Relaxed crystal structures

Pb2BiF7 (Imm2), relaxed in r2SCAN:
{"group": "Imm2", "cell": {"a": 4.036, "b": 6.036, "c": 12.497}, "sites": [["Bi", "2a", 0, 0, 0], ["Pb", "2a", 0, 0, 0.3097], ["Pb", "2a", 0, 0, 0.6517], ["F", "2b", 0, 0.5, 0.6149], ["F", "4d", 0, 0.2444, 0.4592], ["F", "4d", 0, 0.2724, 0.1221], ["F", "4d", 0, 0.2341, 0.8174]]}

Pb2BiF7 (Cm), relaxed in r2SCAN:
{"group": "Cm", "cell": {"a": 13.008, "b": 5.952, "c": 4.295, "beta": 109.67}, "sites": [["Pb", "2a", 0, 0, 0], ["Pb", "2a", 0.3518, 0, 0.2872], ["Bi", "2a", 0.6562, 0, 0.5552], ["F", "2a", 0.5128, 0, 0.0896], ["F", "4b", 0.022, 0.2272, 0.5533], ["F", "4b", 0.1868, 0.2557, 0.2082], ["F", "4b", 0.3279, 0.2673, 0.8342]]}

PbBiF5 (Pm), relaxed in r2SCAN:
{"group": "Pm", "cell": {"a": 4.274, "b": 6.061, "c": 4.352, "beta": 85.04}, "sites": [["Bi", "1a", 0, 0, 0], ["Pb", "1b", 0.6153, 0.5, 0.625], ["F", "1a", 0.6349, 0, 0.7092], ["F", "2c", 0.6674, 0.2717, 0.1609], ["F", "2c", 0.1191, 0.2649, 0.6514]]}

Pb2BiF7 (Cm), relaxed in PBEsol:
{"group": "Cm", "cell": {"a": 12.946, "b": 5.931, "c": 4.292, "beta": 110.05}, "sites": [["Pb", "2a", 0, 0, 0], ["Pb", "2a", 0.3518, 0, 0.2846], ["Bi", "2a", 0.6564, 0, 0.5549], ["F", "2a", 0.5095, 0, 0.0831], ["F", "4b", 0.0201, 0.2267, 0.5491], ["F", "4b", 0.185, 0.2552, 0.2016], ["F", "4b", 0.3251, 0.2689, 0.8289]]}

Pb2BiF7 (Imm2), relaxed in PBEsol:
{"group": "Imm2", "cell": {"a": 4.051, "b": 6.121, "c": 12.325}, "sites": [["Bi", "2a", 0, 0, 0], ["Pb", "2a", 0, 0, 0.3042], ["Pb", "2a", 0, 0, 0.6641], ["F", "2b", 0, 0.5, 0.6948], ["F", "4d", 0, 0.2781, 0.4944], ["F", "4d", 0, 0.2714, 0.1545], ["F", "4d", 0, 0.2103, 0.8517]]}

Pb2BiF7 (Imm2), relaxed in r2SCAN:
{"group": "Imm2", "cell": {"a": 4.061, "b": 6.173, "c": 12.349}, "sites": [["Bi", "2a", 0, 0, 0], ["Pb", "2a", 0, 0, 0.3046], ["Pb", "2a", 0, 0, 0.6644], ["F", "2b", 0, 0.5, 0.6969], ["F", "4d", 0, 0.2806, 0.496], ["F", "4d", 0, 0.2718, 0.158], ["F", "4d", 0, 0.2078, 0.8534]]}

BiHg2F7 (Cm), relaxed in r2SCAN:
{"group": "Cm", "cell": {"a": 12.492, "b": 5.775, "c": 3.948, "beta": 108.16}, "sites": [["Hg", "2a", 0, 0, 0], ["Hg", "2a", 0.3553, 0, 0.3232], ["Bi", "2a", 0.6589, 0, 0.5666], ["F", "2a", 0.5215, 0, 0.052], ["F", "4b", 0.0151, 0.2207, 0.5197], ["F", "4b", 0.1897, 0.2373, 0.1841], ["F", "4b", 0.3355, 0.2594, 0.8134]]}

BiHg2F7 (Cc), relaxed in r2SCAN:
{"group": "Cc", "cell": {"a": 12.686, "b": 5.587, "c": 8.278, "beta": 109.38}, "sites": [["Bi", "4a", 0, 0.0116, 0], ["Hg", "4a", 0.1708, 0.5348, 0.2894], ["Hg", "4a", 0.3128, 0.0037, 0.6022], ["F", "4a", 0.1234, 0.294, 0.503], ["F", "4a", 0.1229, 0.0556, 0.7631], ["F", "4a", 0.1753, 0.2545, 0.0579], ["F", "4a", 0.319, 0.2916, 0.411], ["F", "4a", 0.3482, 0.2346, 0.8466], ["F", "4a", 0.4167, 0.3574, 0.1712], ["F", "4a", 0.4959, 0.139, 0.6515]]}
